Relaxed surfaces of SrMg3Ag2 (P6/mmm)

Miller indices refer to the conventional cell with roughly a = 10.4 Å, c = 4.6 Å. A slab's termination, or an adsorbate's site, needn't be the most stable one. Unless it was free, the lattice is the bulk crystal's, which may come from another functional.

A (30-31) slab (30 Ag, 45 Mg and 15 Sr atoms), relaxed in r2SCAN+rVV10 with the first 26 atoms held:
90
Lattice="10.3804 0 0 5.1902 16.4676 0 0 0 27.6806" pbc="T T F"
Ag 2.877 2.947 11.602
Ag 7.503 2.947 11.602
Mg 8.823 11.106 11.717
Mg 11.938 11.106 11.717
Ag 10.38 13.374 12.449
Mg 5.19 7.707 12.721
Sr 10.38 7.707 12.721
Ag 10.38 2.04 12.994
Mg 1.557 4.307 13.726
Mg 8.823 4.307 13.726
Ag 7.503 12.467 13.84
Ag 13.257 12.467 13.84
Mg 2.595 1.4 13.977
Mg 7.785 1.4 13.977
Sr 5.19 4.144 13.977
Mg 3.115 9.633 13.977
Mg 7.266 9.633 13.977
Sr 5.19 15.123 13.977
Ag 2.877 6.8 14.113
Ag 7.503 6.8 14.113
Mg 8.823 14.959 14.227
Mg 11.938 14.959 14.227
Ag 5.19 0.759 14.959
Mg 5.19 11.56 15.232
Sr 10.38 11.56 15.232
Ag 10.38 5.893 15.505
Sr 0 -0.001 7.844
Mg 10.38 16.384 7.931
Ag 5.19 10.825 8.282
Mg 6.769 13.108 8.678
Mg 13.992 13.108 8.678
Mg 3.081 1.943 8.92
Mg 7.299 1.943 8.92
Ag 2.893 4.766 9.015
Ag 7.487 4.766 9.015
Sr 5.19 7.42 8.956
Mg 7.812 10.16 8.953
Mg 12.949 10.16 8.953
Sr 10.38 12.948 9.026
Ag 8.053 15.559 9.107
Ag 12.708 15.559 9.107
Mg 8.854 7.215 9.236
Mg 11.907 7.215 9.236
Ag 10.38 9.522 9.872
Mg 5.19 3.784 10.234
Sr 10.38 3.878 10.208
Ag 5.19 14.644 10.484
Mg 1.546 0.467 11.205
Mg 8.835 0.467 11.205
Ag 2.9 8.622 11.31
Ag 7.48 8.622 11.31
Sr 5.19 0.286 11.502
Mg 3.133 5.8 11.514
Mg 7.248 5.8 11.514
Sr 5.19 11.266 11.454
Mg 7.785 14.014 11.479
Mg 12.976 14.014 11.479
Mg 8.849 8.181 16.239
Mg 11.912 8.181 16.239
Mg 2.612 5.282 16.435
Mg 7.768 5.282 16.435
Mg 7.283 13.458 16.429
Mg 13.478 13.458 16.429
Ag 7.534 16.349 16.363
Ag 13.226 16.349 16.363
Sr 10.38 2.57 16.459
Sr 5.19 8.006 16.498
Mg 3.65 2.332 16.744
Mg 6.731 2.332 16.744
Ag 7.488 10.643 16.654
Ag 13.273 10.643 16.654
Ag 5.19 4.609 17.487
Mg 5.19 15.424 17.591
Sr 10.38 15.415 17.774
Ag 10.38 9.762 18.091
Ag 2.345 3.728 18.711
Ag 8.036 3.728 18.711
Mg 8.852 12.082 18.728
Mg 11.908 12.082 18.728
Sr 10.38 6.172 18.925
Ag 7.448 14.559 18.907
Ag 13.313 14.559 18.907
Mg 1.778 0.964 18.993
Mg 8.603 0.964 18.993
Mg 7.83 9.116 19.019
Mg 12.931 9.116 19.019
Sr 5.19 11.851 18.989
Mg 3.622 6.182 19.225
Mg 6.758 6.182 19.225
Ag 5.19 8.459 19.662

A (11-20) slab (12 Ag, 18 Mg and 6 Sr atoms), relaxed in r2SCAN+rVV10 with the first 15 atoms held:
36
Lattice="4.5991 0 0 0 17.9793 0 0 0 24.223" pbc="T T F"
Ag 0 7.329 10.013
Ag 0 10.651 10.013
Mg 0 4.495 10.295
Mg 0 13.485 10.295
Ag 0 1.661 10.577
Ag 0 16.318 10.577
Mg 2.3 0 10.815
Mg 2.3 6.292 11.333
Mg 2.3 11.687 11.333
Mg 0 0 12.89
Sr 2.3 2.997 12.89
Ag 0 5.668 12.89
Sr 0 8.99 12.89
Ag 0 12.312 12.89
Sr 2.3 14.983 12.89
Sr 2.3 5.941 7.745
Sr 2.3 12.038 7.745
Sr 0 0 7.814
Ag 0 3.368 7.828
Mg 0 8.99 7.775
Ag 0 14.612 7.828
Mg 2.3 2.653 9.193
Mg 2.3 15.327 9.193
Mg 2.3 8.99 9.822
Mg 2.3 6.266 14.512
Mg 2.3 11.713 14.512
Mg 2.3 0 15.001
Ag 0 1.687 15.172
Ag 0 16.292 15.172
Mg 0 4.538 15.447
Mg 0 13.441 15.447
Ag 0 7.46 15.597
Ag 0 10.519 15.597
Mg 2.3 8.99 16.008
Mg 2.3 2.772 16.322
Mg 2.3 15.208 16.322

A (21-31) slab (24 Ag, 36 Mg and 12 Sr atoms), relaxed in r2SCAN+rVV10 with the first 30 atoms held:
72
Lattice="11.3536 0 0 -1.0193 13.8319 0 0 0 26.3314" pbc="T T F"
Sr 9.403 4.444 11.344
Mg 1.81 8.948 11.253
Ag 2.959 11.552 11.294
Mg 5.097 13.418 11.526
Ag 3.726 4.232 11.591
Mg 6.099 2.671 11.799
Sr 5.589 9.587 11.799
Ag 8.471 1.11 12.007
Mg 6.081 5.757 12.073
Sr 2.795 0.898 12.255
Ag 8.219 7.622 12.304
Mg 9.368 10.226 12.346
Ag 10.082 12.977 12.512
Mg 3.234 6.716 12.893
Mg 1.353 4.269 13.166
Mg 0.844 11.185 13.166
Mg 10.827 1.823 13.438
Ag 2.959 9.393 13.819
Ag 5.841 0.916 14.027
Mg 3.673 12.144 13.986
Sr -0.088 7.64 14.077
Mg 7.979 2.781 14.258
Ag 5.589 7.428 14.324
Mg 7.962 5.867 14.532
Sr 7.452 12.783 14.532
Ag 10.334 4.306 14.74
Mg 7.944 8.952 14.806
Sr 4.658 4.094 14.988
Ag 10.082 10.818 15.037
Mg -0.122 13.422 15.079
Mg 7.883 11.794 7.9
Mg 6.069 9.287 8.193
Ag 10.653 3.019 8.591
Mg -0.304 5.79 8.557
Sr 7.639 1.409 8.704
Ag 1.104 8.278 8.736
Mg 3.226 10.162 8.776
Ag 1.887 1.057 9.06
Sr 3.785 6.419 9.095
Mg 3.181 13.327 9.055
Ag 5.489 11.824 9.24
Mg 4.249 2.58 9.318
Mg 7.608 6.935 9.488
Sr -0.087 11.554 9.516
Ag 6.349 4.414 9.65
Ag 8.281 9.754 9.78
Mg 1.417 3.571 10.166
Mg 10.818 0.99 10.429
Mg 10.313 7.999 10.488
Mg 7.876 12.409 10.81
Ag 1.092 6.194 11.061
Ag 1.601 2.348 15.271
Mg 5.161 9.983 15.603
Mg 3.758 0.562 15.876
Mg 3.241 7.503 15.867
Mg 1.293 4.972 16.184
Ag 4.816 12.61 16.462
Ag 7.739 4.145 16.713
Mg 6.562 1.508 16.769
Sr 1.803 10.827 16.824
Mg 9.816 5.976 17.024
Ag 7.555 10.569 17.015
Sr 10.263 2.102 17.258
Ag 0.854 7.47 17.285
Mg 9.898 9.059 17.266
Ag 1.579 0.222 17.599
Sr 6.464 7.347 17.643
Mg 9.822 12.174 17.589
Mg 2.815 2.744 17.821
Ag 3.48 5.529 17.79
Mg 6.912 12.952 18.162
Mg 5.639 3.916 18.406

A (20-21) slab (24 Ag, 36 Mg and 12 Sr atoms), relaxed in r2SCAN+rVV10 with the first 29 atoms held:
72
Lattice="10.3804 0 0 5.1902 12.8616 0 0 0 27.8389" pbc="T T F"
Ag 10.38 0.967 11.683
Sr 5.19 10.317 11.986
Mg 8.823 10.108 12.2
Mg 11.938 10.108 12.2
Mg 2.595 0.147 12.522
Mg 7.785 0.147 12.522
Mg 5.19 6.578 12.522
Sr 10.38 6.578 12.522
Mg 1.557 3.048 12.844
Mg 8.823 3.048 12.844
Sr 5.19 2.839 13.058
Ag 10.38 12.189 13.361
Ag 2.877 5.417 13.71
Ag 7.503 5.417 13.71
Mg 7.266 8.223 14.129
Mg 13.495 8.223 14.129
Ag 7.503 11.028 14.548
Ag 13.257 11.028 14.548
Ag 10.38 4.256 14.898
Sr 10.38 0.745 15.201
Mg 3.633 0.536 15.415
Mg 6.748 0.536 15.415
Mg 2.595 3.437 15.736
Mg 7.785 3.437 15.736
Mg 5.19 9.867 15.736
Sr 10.38 9.867 15.736
Mg 8.823 6.337 16.058
Mg 11.938 6.337 16.058
Sr 5.19 6.128 16.272
Mg 3.455 1.776 7.763
Mg 6.925 1.776 7.763
Ag 2.943 4.482 8.327
Ag 7.437 4.482 8.327
Sr 5.19 7.046 8.788
Ag 5.19 10.471 8.787
Mg 8.863 6.799 8.995
Mg 11.898 6.799 8.995
Sr 10.38 3.327 9.26
Mg 7.819 9.728 9.298
Mg 12.942 9.728 9.298
Mg 5.19 3.378 9.545
Mg 6.762 12.653 9.555
Mg 13.999 12.653 9.555
Sr 10.38 12.426 9.961
Ag 10.38 8.915 10.086
Ag 2.839 2.107 10.491
Ag 7.542 2.107 10.491
Mg 3.044 4.974 10.986
Mg 7.336 4.974 10.986
Ag 7.488 7.766 11.322
Ag 13.273 7.766 11.322
Ag 5.19 2.604 16.624
Ag 7.48 8.709 16.93
Ag 13.281 8.709 16.93
Mg 7.248 11.518 17.256
Mg 13.512 11.518 17.256
Ag 2.319 1.486 17.814
Ag 8.062 1.486 17.814
Ag 10.38 7.538 18.183
Sr 10.38 4.021 18.352
Mg 3.616 3.81 18.659
Mg 6.765 3.81 18.659
Sr 5.19 0.262 18.908
Mg 10.38 0.421 18.894
Mg 7.807 6.763 18.949
Mg 12.954 6.763 18.949
Mg 8.862 9.691 19.233
Mg 11.899 9.691 19.233
Ag 5.19 5.982 19.473
Sr 5.19 9.441 19.474
Ag 7.438 12.028 19.854
Ag 13.323 12.028 19.854

A (21-31) slab (24 Ag, 36 Mg and 12 Sr atoms), relaxed in r2SCAN+rVV10 with the first 31 atoms held:
72
Lattice="11.3536 0 0 -1.0193 13.8319 0 0 0 26.0587" pbc="T T F"
Ag 7.704 13.638 11.086
Mg 9.437 2.557 11.253
Ag 10.586 5.161 11.294
Sr 4.658 11.884 11.344
Mg 1.371 7.026 11.526
Ag 10.334 11.673 11.591
Sr 1.863 3.196 11.799
Mg 1.353 10.112 11.799
Ag 3.726 8.551 12.007
Mg 1.336 13.197 12.073
Ag 4.493 1.23 12.304
Mg 5.642 3.835 12.346
Sr 9.403 8.339 12.255
Ag 6.356 6.585 12.512
Mg 10.861 0.324 12.893
Mg 8.471 4.794 13.166
Mg 7.962 11.71 13.166
Mg 6.081 9.263 13.438
Ag 10.586 3.002 13.819
Mg -0.053 5.752 13.986
Ag 1.096 8.357 14.027
Sr 7.54 1.248 14.077
Ag 1.863 1.037 14.324
Mg 3.234 10.222 14.258
Sr 3.726 6.391 14.532
Mg 3.216 13.307 14.532
Ag 5.589 11.746 14.74
Mg 4.218 2.561 14.806
Ag 6.356 4.426 15.037
Sr -0.088 11.535 14.988
Mg 7.505 7.03 15.079
Mg 4.17 5.358 7.894
Mg 3.685 12.113 7.924
Mg 2.334 2.915 8.171
Ag 5.839 10.476 8.534
Mg 6.514 13.244 8.515
Ag 8.757 1.93 8.723
Sr 2.842 8.704 8.694
Mg 10.856 3.794 8.769
Ag 8.469 8.522 9.042
Sr 0.047 0.026 9.074
Mg 10.777 6.94 9.079
Ag 1.759 5.442 9.233
Mg -0.512 10.027 9.309
Sr 7.536 5.169 9.522
Mg 3.767 0.643 9.593
Ag 1.579 11.84 9.61
Ag 4.543 3.374 9.799
Mg 8.011 11.007 10.16
Mg 6.058 8.449 10.418
Mg 6.58 1.589 10.451
Mg 4.151 6.015 10.812
Ag 8.212 9.787 15.275
Mg 1.431 3.588 15.628
Mg 10.355 7.987 15.841
Mg 10.851 1.123 15.858
Mg 7.893 12.407 16.177
Ag 1.085 6.251 16.466
Ag 2.955 11.571 16.681
Sr 9.419 4.443 16.826
Mg 1.697 9.047 16.867
Ag 3.805 4.181 17.029
Mg 5.06 13.417 17.009
Sr 5.508 9.544 17.227
Ag 8.449 1.107 17.262
Mg 6.134 2.675 17.289
Sr 2.701 0.783 17.615
Mg 6.095 5.805 17.576
Ag 8.209 7.699 17.587
Ag 10.036 12.968 17.73
Mg 9.618 10.189 17.773
Mg 3.189 6.608 18.142

A (21-30) slab (24 Ag, 36 Mg and 12 Sr atoms), relaxed in r2SCAN+rVV10 with the first 28 atoms held:
72
Lattice="4.5991 0 0 0 27.4639 0 0 0 28.9911" pbc="T T F"
Ag 0 17.442 11.984
Mg 2.3 12.752 12.117
Sr 2.3 3.923 12.23
Mg 2.3 21.972 12.456
Mg 0 0.981 12.797
Mg 0 14.713 12.797
Mg 2.3 7.454 13.137
Sr 2.3 25.502 13.363
Mg 2.3 16.674 13.476
Ag 0 11.983 13.609
Ag 0 22.879 13.868
Ag 0 8.721 14.237
Mg 2.3 10.397 14.156
Mg 0 5.885 14.496
Sr 0 19.617 14.496
Mg 2.3 1.373 14.835
Ag 0 3.049 14.754
Ag 0 16.355 15.123
Ag 0 27.251 15.382
Mg 2.3 22.56 15.515
Sr 2.3 13.732 15.628
Mg 2.3 4.316 15.854
Mg 0 10.789 16.194
Mg 0 24.521 16.194
Mg 2.3 17.262 16.535
Sr 2.3 7.847 16.761
Mg 2.3 26.482 16.874
Ag 0 21.792 17.007
Sr 0 0.005 7.936
Mg 2.3 9.2 8.099
Ag 0 10.782 8.298
Ag 0 24.192 8.521
Mg 2.3 2.974 8.783
Ag 0 7.78 8.786
Sr 2.3 21.658 8.867
Mg 2.3 12.149 9.072
Mg 0 4.931 9.383
Mg 0 18.699 9.482
Mg 2.3 25.146 9.707
Mg 2.3 6.792 10.024
Sr 2.3 15.712 10.037
Ag 0 2.241 10.212
Ag 0 13.085 10.394
Mg 2.3 0.593 10.769
Ag 0 26.374 10.92
Sr 0 9.816 11.204
Mg 0 23.547 11.163
Ag 0 20.758 11.305
Mg 2.3 19.059 11.499
Ag 0 6.548 11.718
Ag 0 5.217 17.25
Mg 2.3 20.178 17.504
Ag 0 18.459 17.673
Sr 0 1.961 17.802
Mg 0 15.639 17.809
Mg 2.3 11.15 18.241
Ag 0 12.789 18.207
Ag 0 26.125 18.517
Ag 0 9.573 18.78
Mg 2.3 4.935 18.94
Sr 2.3 23.538 19.015
Mg 2.3 14.045 19.262
Mg 0 20.531 19.502
Mg 0 6.817 19.561
Mg 2.3 27.158 19.899
Mg 2.3 8.721 20.117
Sr 2.3 17.569 20.099
Ag 0 3.984 20.208
Ag 0 15.054 20.414
Ag 0 1.044 20.813
Mg 2.3 2.602 20.956
Mg 0 25.686 21.223

A (10-10) slab (12 Ag, 18 Mg and 6 Sr atoms), relaxed in r2SCAN+rVV10:
36
Lattice="4.5991 0 0 0 10.3804 0 0 0 33.3793" pbc="T T F"
Mg 0 7.616 7.857
Ag 0 5.115 9.162
Sr 2.3 10.356 9.245
Mg 2.3 3.635 9.507
Mg 2.3 6.684 9.613
Ag 0 2.355 10.45
Ag 0 8.125 10.548
Mg 0 0.054 12.152
Mg 2.3 2.085 12.177
Mg 2.3 8.357 12.219
Sr 0 5.203 12.31
Ag 0 2.308 13.868
Ag 0 8.133 13.875
Mg 2.3 3.638 14.914
Mg 2.3 6.768 14.916
Sr 2.3 0.014 15.171
Ag 0 5.192 15.576
Mg 0 2.597 16.68
Mg 0 7.787 16.699
Ag 0 0.001 17.803
Sr 2.3 5.204 18.209
Mg 2.3 1.578 18.464
Mg 2.3 8.828 18.465
Ag 0 2.943 19.505
Ag 0 7.498 19.512
Sr 0 0.012 21.07
Mg 2.3 3.166 21.16
Mg 0 5.244 21.227
Mg 2.3 7.275 21.202
Ag 0 2.935 22.831
Ag 0 7.545 22.929
Mg 2.3 1.494 23.767
Mg 2.3 8.826 23.872
Sr 2.3 5.166 24.134
Ag 0 10.305 24.218
Mg 0 2.426 25.522

A (30-31) slab (30 Ag, 45 Mg and 15 Sr atoms), relaxed in r2SCAN+rVV10 with the first 36 atoms held:
90
Lattice="10.3804 0 0 5.1902 16.4676 0 0 0 27.2213" pbc="T T F"
Ag 5.19 0.759 11.444
Mg 5.19 11.56 11.717
Sr 10.38 11.56 11.717
Ag 10.38 5.893 11.989
Mg 8.823 8.161 12.721
Mg 11.938 8.161 12.721
Ag 7.503 16.32 12.835
Ag 13.257 16.32 12.835
Sr 10.38 2.508 12.972
Mg 2.595 5.253 12.972
Mg 7.785 5.253 12.972
Sr 5.19 7.998 12.972
Mg 7.266 13.487 12.972
Mg 13.495 13.487 12.972
Ag 7.503 10.653 13.108
Ag 13.257 10.653 13.108
Mg 3.633 2.345 13.222
Mg 6.748 2.345 13.222
Ag 5.19 4.613 13.954
Mg 5.19 15.413 14.227
Sr 10.38 15.413 14.227
Ag 10.38 9.747 14.5
Mg 8.823 12.014 15.232
Mg 11.938 12.014 15.232
Ag 2.313 3.706 15.346
Ag 8.067 3.706 15.346
Mg 2.075 0.873 15.483
Mg 8.305 0.873 15.483
Sr 10.38 6.362 15.483
Mg 7.785 9.106 15.483
Mg 12.975 9.106 15.483
Sr 5.19 11.851 15.483
Ag 7.503 14.507 15.619
Ag 13.257 14.507 15.619
Mg 3.633 6.199 15.733
Mg 6.748 6.199 15.733
Mg 1.567 0.446 7.748
Mg 8.813 0.446 7.748
Mg 7.867 14.036 7.944
Mg 12.894 14.036 7.944
Sr 5.19 0.47 8.011
Mg 3.408 5.698 7.96
Mg 6.972 5.698 7.96
Ag 2.932 8.566 8.046
Ag 7.448 8.566 8.046
Sr 5.19 11.219 7.991
Ag 2.845 2.925 8.243
Ag 7.535 2.925 8.243
Mg 8.84 11.048 8.202
Mg 11.921 11.048 8.202
Ag 10.38 13.338 8.891
Sr 10.38 7.714 9.173
Ag 10.38 2.034 9.441
Mg 5.19 7.698 9.367
Mg 1.537 4.315 10.212
Mg 8.843 4.315 10.212
Ag 7.457 12.492 10.26
Ag 13.304 12.492 10.26
Mg 2.574 1.377 10.523
Mg 7.806 1.377 10.523
Sr 5.19 4.072 10.481
Mg 3.086 9.665 10.524
Mg 7.294 9.665 10.524
Sr 5.19 15.111 10.454
Ag 2.845 6.768 10.588
Ag 7.535 6.768 10.588
Mg 8.846 14.943 10.721
Mg 11.914 14.943 10.721
Sr 5.19 2.835 16.535
Ag 5.19 8.465 16.476
Mg 10.38 2.793 16.837
Ag 10.38 13.561 17.058
Mg 8.87 15.856 17.747
Mg 11.891 15.856 17.747
Ag 8.053 7.54 17.851
Ag 12.708 7.54 17.851
Sr 10.38 10.145 17.924
Ag 2.497 1.898 18.046
Ag 7.884 1.898 18.046
Mg 2.133 4.687 18.03
Mg 8.248 4.687 18.03
Mg 7.808 12.941 17.984
Mg 12.953 12.941 17.984
Sr 5.19 15.685 17.984
Mg 3.617 9.986 18.285
Mg 6.764 9.986 18.285
Ag 5.19 12.278 18.656
Mg 10.38 6.688 19.025
Ag 5.19 1.302 19.11
Sr 5.19 6.569 19.096

A (21-30) slab (24 Ag, 36 Mg and 12 Sr atoms), relaxed in r2SCAN+rVV10 with the first 26 atoms held:
72
Lattice="4.5991 0 0 0 27.4639 0 0 0 28.7324" pbc="T T F"
Ag 0 17.442 11.984
Mg 2.3 12.752 12.117
Sr 2.3 3.923 12.23
Mg 2.3 21.972 12.456
Mg 0 0.981 12.797
Mg 0 14.713 12.797
Mg 2.3 7.454 13.137
Sr 2.3 25.502 13.363
Mg 2.3 16.674 13.476
Ag 0 11.983 13.609
Ag 0 22.879 13.868
Ag 0 8.721 14.237
Mg 2.3 10.397 14.156
Mg 0 5.885 14.496
Sr 0 19.617 14.496
Mg 2.3 1.373 14.835
Ag 0 3.049 14.754
Ag 0 16.355 15.123
Ag 0 27.251 15.382
Mg 2.3 22.56 15.515
Sr 2.3 13.732 15.628
Mg 2.3 4.316 15.854
Mg 0 10.789 16.194
Mg 0 24.521 16.194
Mg 2.3 17.262 16.535
Sr 2.3 7.847 16.761
Mg 0 13.534 7.769
Sr 0 0.022 7.903
Mg 2.3 9.158 8.018
Ag 0 10.714 8.187
Ag 0 24.209 8.518
Mg 2.3 2.962 8.754
Ag 0 7.774 8.772
Sr 2.3 21.663 8.866
Mg 2.3 12.062 9.099
Mg 0 4.935 9.376
Mg 0 18.693 9.477
Mg 2.3 25.159 9.699
Mg 2.3 6.816 10.034
Sr 2.3 15.69 9.98
Ag 0 2.243 10.202
Ag 0 13.096 10.478
Mg 2.3 0.6 10.764
Ag 0 26.387 10.903
Sr 0 9.794 11.196
Mg 0 23.553 11.159
Ag 0 20.76 11.297
Mg 2.3 19.054 11.49
Ag 0 6.533 11.719
Mg 2.3 26.454 16.892
Ag 0 21.829 17.059
Ag 0 5.186 17.252
Mg 2.3 20.177 17.505
Ag 0 18.455 17.673
Sr 0 1.924 17.795
Mg 0 15.638 17.805
Mg 2.3 11.149 18.244
Ag 0 12.789 18.207
Ag 0 26.123 18.623
Ag 0 9.572 18.776
Mg 2.3 4.948 18.95
Sr 2.3 23.512 18.98
Mg 2.3 14.046 19.254
Mg 0 20.513 19.513
Mg 0 6.813 19.55
Mg 2.3 27.065 19.939
Mg 2.3 8.711 20.102
Sr 2.3 17.563 20.099
Ag 0 3.966 20.191
Ag 0 15.046 20.41
Ag 0 0.97 20.71
Mg 2.3 2.554 20.892

A (20-21) slab (24 Ag, 36 Mg and 12 Sr atoms), relaxed in r2SCAN+rVV10:
72
Lattice="10.3804 0 0 5.1902 12.8616 0 0 0 28.2583" pbc="T T F"
Mg 7.362 1.811 7.777
Ag 7.417 4.496 8.321
Ag 2.922 4.445 8.419
Sr 5.176 7.024 8.795
Ag 5.199 10.45 8.768
Mg 8.854 6.78 9.026
Mg 11.893 6.764 9.024
Sr 10.369 3.361 9.348
Mg 7.809 9.694 9.302
Mg 12.943 9.702 9.295
Mg 5.161 3.205 9.384
Mg 6.749 12.643 9.588
Mg 14.005 12.602 9.575
Sr 10.368 12.426 9.905
Ag 10.384 8.902 10.073
Ag 2.84 2.118 10.455
Ag 7.498 2.069 10.54
Mg 3.125 4.943 11.033
Mg 7.249 4.934 10.987
Ag 7.476 7.735 11.337
Ag 13.283 7.746 11.316
Ag 10.363 0.975 11.623
Sr 5.191 10.317 11.965
Mg 8.845 10.075 12.183
Mg 11.915 10.087 12.2
Mg 2.587 0.148 12.503
Mg 7.795 0.118 12.533
Sr 10.378 6.581 12.537
Mg 5.187 6.592 12.559
Mg 1.549 3.035 12.848
Mg 8.839 3.052 12.86
Sr 5.193 2.832 13.085
Ag 10.361 12.185 13.338
Ag 7.494 5.418 13.726
Ag 2.877 5.404 13.769
Mg 7.299 8.226 14.134
Mg 13.462 8.22 14.124
Ag 7.503 11.042 14.489
Ag 13.267 11.028 14.532
Ag 10.4 4.261 14.92
Sr 10.378 0.752 15.173
Mg 3.642 0.549 15.41
Mg 6.732 0.532 15.398
Mg 7.776 3.466 15.725
Mg 5.194 9.854 15.699
Sr 10.382 9.864 15.721
Mg 2.603 3.436 15.756
Mg 8.845 6.359 16.059
Mg 11.916 6.37 16.076
Sr 5.19 6.129 16.293
Ag 5.208 2.609 16.635
Ag 7.478 8.7 16.942
Ag 13.285 8.711 16.921
Mg 7.255 11.502 17.225
Mg 13.512 11.511 17.272
Ag 8.073 1.515 17.718
Ag 2.351 1.467 17.804
Ag 10.377 7.543 18.186
Sr 10.392 4.02 18.354
Mg 3.632 3.802 18.67
Mg 6.755 3.843 18.684
Sr 5.202 0.223 18.91
Mg 10.41 0.379 18.874
Mg 7.818 6.744 18.963
Mg 12.952 6.752 18.956
Mg 8.868 9.682 19.234
Mg 11.906 9.665 19.232
Ag 5.181 5.996 19.49
Sr 5.204 9.422 19.463
Ag 7.458 12.001 19.839
Ag 13.343 11.949 19.938
Mg 8.209 1.773 20.481

A (10-11) slab (18 Ag, 27 Mg and 9 Sr atoms), relaxed in r2SCAN+rVV10 with the first 23 atoms held:
54
Lattice="10.3804 0 0 5.1902 10.0978 0 0 0 27.7573" pbc="T T F"
Sr 5.19 7.904 11.794
Ag 2.877 2.711 11.869
Ag 7.503 2.711 11.869
Mg 8.823 7.638 11.931
Mg 11.938 7.638 11.931
Ag 10.38 1.232 12.625
Mg 2.595 0.188 13.159
Mg 7.785 0.188 13.159
Mg 3.115 5.237 13.159
Mg 7.266 5.237 13.159
Ag 10.38 9.242 13.693
Mg 1.557 2.835 14.388
Mg 8.823 2.835 14.388
Ag 7.503 7.763 14.45
Ag 13.257 7.763 14.45
Sr 5.19 2.569 14.524
Mg 5.19 6.284 15.206
Sr 10.38 6.284 15.206
Sr 5.19 9.999 15.889
Ag 2.877 4.805 15.963
Ag 7.503 4.805 15.963
Mg 8.823 9.733 16.025
Mg 11.938 9.733 16.025
Sr 5.19 5.98 7.877
Mg 8.867 5.497 8.001
Mg 11.894 5.497 8.001
Ag 5.19 9.127 8.802
Mg 3.286 3.155 9.067
Mg 7.095 3.155 9.067
Mg 7.832 8.247 9.056
Mg 12.929 8.247 9.056
Ag 10.38 7.223 9.595
Mg 1.576 0.793 10.271
Mg 8.804 0.793 10.271
Ag 2.926 5.691 10.365
Ag 7.454 5.691 10.365
Sr 5.19 0.483 10.549
Sr 10.38 4.187 11.138
Mg 5.19 4.202 11.188
Ag 10.38 3.38 16.773
Mg 7.211 7.356 17.167
Mg 13.549 7.356 17.167
Mg 2.578 2.295 17.342
Mg 7.802 2.295 17.342
Ag 5.19 1.206 17.782
Mg 8.85 5.04 18.498
Mg 11.91 5.04 18.498
Ag 7.604 9.833 18.489
Ag 13.156 9.833 18.489
Sr 5.19 4.663 18.636
Sr 10.38 8.351 19.275
Mg 5.19 8.69 19.328
Ag 7.396 7.084 19.786
Ag 13.365 7.084 19.786

A (11-21) slab (24 Ag, 36 Mg and 12 Sr atoms), relaxed in r2SCAN+rVV10 with the first 27 atoms held:
72
Lattice="11.3536 0 0 -2.8823 10.9816 0 0 0 28.3227" pbc="T T F"
Ag 4.493 0.386 11.83
Sr 1.863 2.415 11.83
Ag -0.767 4.444 11.83
Mg 6.099 7.906 11.83
Mg 7.979 10.343 12.175
Mg 5.642 2.898 12.519
Mg 1.371 6.193 12.519
Ag 6.356 5.521 13.364
Ag 3.726 7.55 13.364
Mg 8.471 3.623 13.551
Sr 9.403 7.283 13.551
Mg 1.353 9.113 13.551
Sr 4.658 10.944 13.551
Ag 10.586 1.725 13.738
Ag -1.019 10.677 13.738
Mg 4.218 1.052 14.584
Mg -0.053 4.347 14.584
Mg 6.081 7.884 14.928
Ag 6.356 2.801 15.273
Sr 3.726 4.83 15.273
Ag 1.096 6.859 15.273
Mg 7.962 10.321 15.273
Mg 1.371 1.777 15.617
Mg 7.505 5.313 15.961
Mg 3.234 8.608 15.961
Ag 8.219 7.936 16.807
Ag 5.589 9.965 16.807
Mg 9.103 7.09 7.828
Mg 4.546 10.605 7.828
Mg 2.31 2.994 8.26
Sr 0.044 0.056 8.429
Mg 4.234 5.489 8.499
Ag 8.743 2.003 8.559
Mg 6.114 7.925 8.641
Ag -0.282 8.965 8.559
Mg 3.917 0.437 8.924
Mg -0.572 3.9 8.924
Ag 4.533 3.068 9.912
Ag 1.817 5.163 9.912
Mg 6.606 1.207 10.204
Sr 7.525 4.855 10.15
Mg -0.509 6.696 10.204
Sr 2.786 8.511 10.15
Ag 8.431 8.273 10.266
Ag 5.862 10.256 10.266
Mg 9.489 1.938 11.165
Mg -0.534 9.671 11.165
Mg 4.183 5.423 11.54
Mg 6.099 0.534 16.993
Sr 9.408 2.374 17.004
Mg -1.032 6.034 16.993
Sr -0.092 9.702 17.004
Ag 3.725 2.078 17.189
Ag 1.065 4.13 17.189
Mg 6.07 3.466 17.958
Mg 1.812 6.752 17.958
Mg 7.921 10.268 18.378
Mg 1.358 1.76 18.713
Sr 5.6 7.26 18.667
Ag 8.208 5.241 18.759
Ag 2.986 9.27 18.759
Mg 3.241 4.201 18.985
Mg 7.952 0.013 19.449
Mg -2.006 7.695 19.449
Ag 10.285 1.467 20.054
Ag -1.192 10.321 20.054
Sr 4.585 1.113 20.327
Sr -0.087 4.717 20.327
Mg 7.945 2.994 20.356
Ag 5.552 4.523 20.422
Ag 2.965 6.518 20.422
Mg 0.879 8.445 20.356
